Relaxed structures from a DFT study of an O vacancy near the interface of Al2O3 on Si(001)

They can include metastable forms and reference structures, such as a clean host or a free molecule. Learned potentials proposed many of the starting structures, and made any amorphous part.

A periodic cell (Al108H8O185Si208, charge +2), relaxed in HSE06:
509
Lattice="10.8885 10.8885 0 -10.8885 10.8885 0 0.0498 0.3116 31.9149" pbc="T T T"
O 1.431 4.246 0.072
O -6.855 7.112 0.122
O 4.009 7.108 0.108
Si 5.963 10.341 0.419
Si 5.089 5.941 0.522
Si -4.894 10.466 0.502
Si -2.556 13.518 0.534
Si 0.184 16.297 0.526
Si -2.527 2.563 0.571
Si 0.225 5.296 0.56
Si -5.78 5.97 0.62
Si 7.742 8.756 0.627
Si -0.185 0.461 0.691
Si 2.542 3.192 0.719
Si -7.849 8.289 0.69
Si 3.01 8.251 0.73
Si -3.169 8.803 0.654
Si -0.239 11.368 0.69
Si 2.558 14.173 0.653
Si 1.365 6.963 1.827
Si 6.79 6.987 1.831
Si 6.825 12.187 1.783
Si -4.03 12.263 1.84
Si 1.387 17.9 1.815
Si -1.344 4.168 1.89
Si -4.08 7.023 1.88
Si -1.411 9.726 1.902
Si 9.477 9.72 1.877
Si 1.405 12.515 1.914
Si -1.311 15.065 1.865
Si 1.416 1.567 1.99
Si 4.096 4.359 1.974
Si -6.592 9.704 1.994
Si 4.3 9.67 1.99
Si 4.067 15.282 2.018
Si 5.497 13.719 3.121
Si -2.689 5.609 3.176
Si 0.027 8.335 3.181
Si -8.052 11.062 3.247
Si 2.84 11.089 3.188
Si -5.381 13.753 3.154
Si -2.681 16.505 3.152
Si 0.015 19.233 3.18
Si -0.011 2.87 3.342
Si 2.704 5.669 3.319
Si 8.17 11.032 3.333
Si 0.01 13.778 3.33
Si 2.673 16.583 3.342
Si -5.363 8.307 3.386
Si 5.538 8.275 3.375
Si -2.694 11.06 3.352
Si -4.049 4.222 4.523
Si 1.423 9.708 4.524
Si -4.022 15.119 4.533
Si 1.378 4.259 4.649
Si -1.331 6.974 4.567
Si -9.473 9.69 4.554
Si -6.732 12.446 4.602
Si 4.149 12.441 4.585
Si -1.334 17.862 4.56
Si -1.349 1.506 4.675
Si -6.789 6.986 4.683
Si 4.106 6.967 4.675
Si 6.875 9.647 4.706
Si -4.014 9.674 4.711
Si -1.32 12.408 4.679
Si 1.369 15.16 4.665
Si -5.399 5.569 5.939
Si 5.504 5.572 5.946
Si 0.061 0.137 5.959
Si -2.709 2.905 5.972
Si 2.772 2.889 5.97
Si 0.024 5.632 5.976
Si -2.644 8.304 6.008
Si 8.246 8.294 6.014
Si -8.145 8.358 5.99
Si 2.752 8.364 5.966
Si 0.081 11.032 5.954
Si -5.399 11.073 5.996
Si 5.484 11.06 5.98
Si -2.689 13.799 5.975
Si 2.773 13.777 5.963
Si 0.01 16.523 5.985
Si 1.416 1.505 7.323
Si 4.147 4.233 7.32
Si -1.328 4.256 7.329
Si -4.037 6.932 7.321
Si 6.858 6.928 7.334
Si 1.407 6.987 7.33
Si -6.769 9.701 7.341
Si -1.27 9.681 7.329
Si 4.119 9.697 7.338
Si -4.024 12.425 7.348
Si 1.421 12.399 7.324
Si 6.848 12.417 7.344
Si -1.326 15.142 7.341
Si 4.139 15.124 7.318
Si 1.403 17.865 7.341
Si -1.273 20.559 7.338
Si 0.042 2.872 8.674
Si -2.672 5.602 8.704
Si 2.795 5.609 8.668
Si -5.395 8.316 8.674
Si 0.067 8.341 8.705
Si 5.497 8.316 8.678
Si -8.124 11.039 8.707
Si -2.637 11.047 8.68
Si 2.762 11.04 8.704
Si 8.244 11.041 8.678
Si -5.393 13.778 8.697
Si 0.046 13.761 8.681
Si 5.484 13.78 8.693
Si -2.671 16.481 8.714
Si 2.787 16.488 8.675
Si 0.066 19.218 8.714
Si 1.427 4.234 10.009
Si -1.307 6.991 10.038
Si -4.002 9.672 10.021
Si 6.889 9.668 10.028
Si -6.738 12.392 10.03
Si 4.132 12.403 10.029
Si 1.421 15.122 10.023
Si -1.298 17.856 10.044
Si -1.298 1.505 10.069
Si -4.027 4.234 10.053
Si -6.736 6.946 10.052
Si 4.154 6.951 10.058
Si -9.47 9.672 10.086
Si 1.411 9.685 10.089
Si -1.299 12.401 10.076
Si -4.028 15.122 10.066
Si 0.074 5.625 11.344
Si 5.537 11.066 11.349
Si -2.69 2.861 11.417
Si -5.337 5.618 11.427
Si -8.104 8.287 11.418
Si -2.661 8.33 11.428
Si 2.785 8.305 11.415
Si -5.344 11.05 11.369
Si -8.107 13.739 11.364
Si -2.692 13.748 11.43
Si 2.761 13.741 11.382
Si -5.339 16.506 11.437
Si 0.073 16.497 11.375
Si -2.653 19.19 11.419
Si -10.834 11.024 11.456
Si 0.047 11.038 11.469
Si -1.312 4.291 12.667
Si -6.67 9.652 12.681
Si 4.209 9.693 12.672
Si -6.71 15.073 12.687
Si 4.182 15.074 12.679
Si -1.327 15.172 12.7
Si 1.409 6.937 12.768
Si -3.966 6.965 12.838
Si -1.352 9.692 12.837
Si -9.428 12.388 12.773
Si -4.036 12.375 12.826
Si 1.422 12.415 12.808
Si 6.85 12.373 12.806
Si 1.42 17.809 12.79
Si -3.964 17.852 12.846
Si -1.321 20.53 12.813
Si 0.025 2.942 13.981
Si 2.844 5.523 14.011
Si 2.857 16.391 14.031
Si 0.016 8.287 14.137
Si -5.345 8.377 14.137
Si 5.551 8.42 14.102
Si -7.993 10.966 14.056
Si 2.886 11.009 14.058
Si -0.035 13.824 14.064
Si 5.48 13.772 14.144
Si -2.569 5.579 14.184
Si 8.173 10.981 14.189
Si -5.414 13.76 14.156
Si -2.588 16.452 14.215
Si 0.035 19.151 14.173
Si -2.72 11.041 14.271
Si -1.286 1.554 15.333
Si -6.68 6.89 15.337
Si 4.181 6.967 15.268
Si 1.465 9.676 15.341
Si 1.463 4.177 15.354
Si -9.369 9.62 15.386
Si 1.456 15.067 15.37
Si -3.98 4.188 15.49
Si -6.758 12.359 15.532
Si 4.123 12.407 15.545
Si -1.373 12.538 15.532
Si -4.032 15.089 15.526
Si -1.252 6.943 15.643
Si -4.098 9.683 15.706
Si 6.816 9.682 15.696
Si -1.262 17.812 15.671
Si -10.366 11.457 16.371
Si 0.491 11.484 16.411
Si -8.697 13.159 16.549
Si 2.687 8.141 16.598
Si 2.163 13.175 16.588
Si 0.54 5.804 16.741
Si -5.077 5.861 16.719
Si 5.726 5.908 16.654
Si 2.723 18.951 16.677
Si 8.15 13.537 16.801
Si 0.526 16.666 16.779
Si -2.852 8.116 16.99
Si 5.683 11.395 17.014
Si -2.925 13.617 17.043
Si -2.87 18.979 17.017
O 1.585 7.021 17.117
Si -5.281 11.319 17.084
O 1.584 17.864 17.206
O -3.968 6.935 17.308
O -4.026 17.825 17.29
O 7.119 12.279 17.407
O -3.912 12.267 17.504
H 0.139 0.323 17.791
H 4.971 5.344 17.791
O 3.543 8.752 17.808
O -7.251 8.581 17.892
H 0.204 11.205 17.852
H 5.157 16.162 17.922
O -2.108 3.317 18.12
O 0.451 5.069 18.206
O -8.654 13.224 18.211
O 0.425 15.905 18.238
O -2.279 8.77 18.347
O 2.121 13.257 18.26
O -2.281 19.586 18.384
O -2.624 14.226 18.483
O -5.69 11.273 18.723
O 5.273 11.448 18.664
Al 1.036 3.612 19.225
Al -9.226 11.706 19.248
O -9.428 10.003 19.295
Al 1.625 11.746 19.34
Al 7.119 11.753 19.296
Al 1.024 14.505 19.299
O 1.459 10.047 19.397
Al -3.867 11.789 19.388
Al 3.637 8.32 19.469
O 0.4 2.005 19.642
Al -7.151 8.149 19.55
O 8.841 11.435 19.602
O -2.101 11.525 19.607
Al -2.655 3.671 19.729
O 2.436 4.637 19.662
O 5.309 7.597 19.686
O 2.459 15.56 19.695
Al 1.1 6.027 19.79
O 0.381 12.924 19.848
Al 1.103 16.936 19.769
O -2.97 5.442 19.869
O -5.513 7.355 19.862
Al 8.649 9.578 19.926
Al -2.22 9.668 19.852
O 6.88 13.391 19.932
O -5.55 15.562 19.883
O -3.058 16.483 19.856
O 2.175 7.48 20.02
O 6.889 10.107 20.093
Al -3.295 14.65 20.149
Al -4.722 17.028 20.086
O -0.242 18.086 20.079
O 2.217 18.326 20.096
O -0.265 7.173 20.172
O -3.944 10.112 20.218
Al -4.638 5.901 20.268
Al 4.554 11.198 20.331
O -4.337 13.168 20.328
O 5.304 15.338 20.286
Al 0.786 8.76 20.405
Al -6.422 11.081 20.419
Al 0.841 19.663 20.399
O -7.991 11.87 20.527
O 2.984 12.002 20.513
Al -0.941 1.471 20.616
Al 3.84 4.356 20.628
O 0.165 4.658 20.554
O 4.257 9.539 20.598
O 0.24 15.573 20.621
Al -1.828 17.499 20.639
O -6.524 9.371 20.655
Al -1.095 12.489 20.699
Al -1.805 6.549 20.802
O -0.802 9.603 20.849
Al -4.8 8.705 20.93
Al 5.96 8.798 20.918
Al 3.68 15.328 20.855
O -0.741 20.46 20.87
O -1.675 3.024 21.043
O -2.926 7.968 21.113
O -2.857 18.973 21.064
O -1.872 14.022 21.166
Al 5.831 13.765 21.343
O 5.626 11.898 21.667
O -6.818 13.836 21.671
O 6.066 6.577 21.831
O -5.586 11.552 21.921
O 4.077 13.895 21.851
O -0.13 0.863 22.006
O 3.325 5.419 22.046
O -4.706 6.262 22.007
Al -0.565 4.221 22.121
Al -8.196 12.743 22.063
Al 2.759 12.743 22.113
Al -5.06 13.349 22.088
O -3.998 14.929 22.087
O 1.258 9.149 22.151
O -0.424 11.795 22.18
Al -0.486 15.422 22.191
O -1.832 16.633 22.209
O 1.396 20.081 22.172
O -1.923 5.524 22.293
O 3.349 16.357 22.29
O 1.412 3.068 22.381
O 1.534 14.011 22.469
O 6.904 14.538 22.503
Al -0.37 9.962 22.578
Al -0.253 20.908 22.577
Al 4.583 6.409 22.74
O -4.617 9.086 22.736
O 5.887 9.309 22.653
Al -2.532 19.265 22.831
Al -2.777 8.35 22.936
Al -4.167 10.91 22.949
O -3.503 12.547 22.944
Al 4.709 17.274 22.932
Al 2.071 4.581 23.002
O 8.21 10.123 23.004
Al 6.522 10.988 23.045
Al -2.598 14.039 22.978
O 0.576 5.463 23.088
Al -3.737 16.482 23.108
Al -3.613 5.41 23.245
O 3.829 7.885 23.192
O -0.991 8.15 23.153
O 0.724 16.453 23.2
O -0.815 19.182 23.24
O -6.838 7.928 23.315
O -2.486 10.15 23.309
O 2.051 11.732 23.315
Al 2.155 15.456 23.257
Al 2.258 8.603 23.427
Al -8.405 8.753 23.445
O -8.756 11.752 23.398
O -0.849 14.133 23.423
O -0.944 3.014 23.487
Al 0.395 12.807 23.455
Al 8.179 13.796 23.519
Al 0.35 1.693 23.599
O 7.594 12.218 23.909
O -3.271 18.091 23.902
Al -0.109 6.853 23.967
O -5.598 13.605 23.977
O -5.462 16.444 23.999
Al 0.072 17.896 24.043
O -3.288 7.064 24.078
Al 4.82 9.112 24.136
O 10.463 10.95 24.226
O 5.462 16.324 24.197
Al -5.886 9.175 24.338
O -0.071 10.565 24.344
O -2.944 15.302 24.328
O 2.934 4.072 24.434
O -5.098 10.809 24.531
O -2.99 4.289 24.618
O 1.351 7.666 24.599
O 5.414 10.779 24.589
Al 8.738 10.872 24.641
O 3.11 14.691 24.595
O 1.542 18.718 24.637
O -7.611 9.788 24.7
Al -6.193 15.07 24.7
O 2.969 9.593 24.766
Al -1.733 10.4 24.928
Al 1.776 11.152 25.027
Al -8.639 11.337 25.141
Al -5.757 12.309 25.115
Al 4.65 15.244 25.155
O 0.861 12.913 25.255
O 1.056 2 25.376
O -0.726 6.146 25.448
O -0.669 17.104 25.412
O 5.591 8.212 25.478
O 8.276 9.332 25.532
Al 7.334 7.82 25.551
Al -2.077 16.057 25.63
O -5.244 8.257 25.732
O -7.383 12.477 25.745
Al -2.083 5.106 25.822
Al -3.553 7.657 25.756
O -2.395 9.013 25.789
O 3.148 12.107 25.8
Al 2.295 3.164 25.89
Al 2.227 13.776 25.968
Al 4.649 11.307 26.092
Al 1.896 8.424 26.175
O -2.324 11.48 26.218
O 8.505 11.637 26.318
Al 1.965 19.299 26.293
O -9.437 10.209 26.406
O -3.208 17.156 26.428
O 1.274 10.142 26.535
O -6.429 15.279 26.475
O 1.781 15.814 26.497
O 1.824 4.938 26.561
O -3.264 6.112 26.62
O -4.979 12.952 26.577
O 5.591 12.819 26.667
O 3.419 7.513 26.811
O 4.485 15.413 26.832
O -1.012 4.239 26.918
O -1.076 15.222 26.89
O 3.386 18.293 26.949
Al 0.263 5.744 26.967
Al 0.261 16.617 26.956
Al 3.351 5.75 27.06
O 0.747 7.502 27.211
Al 5.142 8.243 27.216
Al 8.193 9.948 27.249
Al -3.509 12.289 27.206
Al 7.24 12.411 27.198
O 0.719 18.416 27.215
Al -2.72 9.76 27.437
Al 3.138 16.57 27.351
Al -5.771 8.111 27.533
O 4.753 10.041 27.515
O 7.128 8.475 27.568
Al -10.514 10.915 27.671
O 2.795 13.713 27.68
O -8.162 13.825 27.739
Al -6.171 13.796 27.666
O -3.711 8.321 27.776
O -0.991 20.661 27.838
Al 0.342 10.85 27.858
Al 4.629 13.831 27.882
Al -1.226 13.944 28.046
Al -1.285 2.975 28.052
O -1.035 9.736 28.057
Al -3.364 17.652 28.148
O -3.865 10.935 28.243
O -2.93 13.582 28.208
O 7.851 13.71 28.151
Al -3.336 6.652 28.336
O 5.583 6.767 28.298
O 7.047 11.046 28.288
O -0.331 1.53 28.372
O -6.256 9.494 28.401
O -0.327 12.445 28.39
O -5.284 6.619 28.485
Al -0.279 8.143 28.51
Al -0.333 19.109 28.467
O -1.493 6.918 28.611
O -1.608 17.956 28.622
O 0.508 5.259 28.735
O 3.301 5.34 28.835
O -6.468 12.305 28.787
O 0.461 16.302 28.806
Al 1.901 4.236 28.888
O -9.121 10.995 28.884
Al -8.202 12.473 28.943
O -5.314 14.764 28.914
Al 5.433 10.906 29.047
O 1.777 11.023 28.983
O 4.351 12.334 29.001
Al 2.598 12.563 29
Al -5.463 10.806 29.14
O 5.549 14.715 29.114
O 3.179 16.178 29.146
O -3.014 16.203 29.231
O -2.953 5.29 29.435
Al 4.984 5.504 29.39
Al -3.652 14.606 29.518
Al 7.248 14.603 29.616
Al 4.937 16.331 29.58
Al -1.215 16.442 29.623
O -1.025 3.528 29.719
Al -1.088 5.432 29.671
O -0.992 14.505 29.717
O 0.608 8.646 29.842
Al 1.649 15.48 29.804
O 0.505 19.563 29.848
O 1.631 2.73 29.886
O 1.551 13.665 29.963
Al -0.044 2.098 30.194
Al -0.126 12.988 30.204
Al -9.492 9.995 30.338
Al 1.39 9.998 30.415
O 5.607 10.64 30.748
O -5.198 10.963 30.853
O -10.462 11.362 31.048
O -5.377 16.5 31.008
O 0.35 11.345 31.051
O -3.37 14.147 31.143
O -0.59 6.044 31.207
H -2.694 8.722 31.193
H 8.231 8.67 31.172
O 7.52 14 31.18
O 5.539 16.421 31.169
O -0.676 16.988 31.188
O -8.272 9.604 31.444
O 2.604 9.63 31.525
H -7.504 13.754 31.548
H 3.435 13.91 31.476
O 1.544 15.619 31.688
O -1.097 1.998 31.902
O -1.156 12.897 31.864
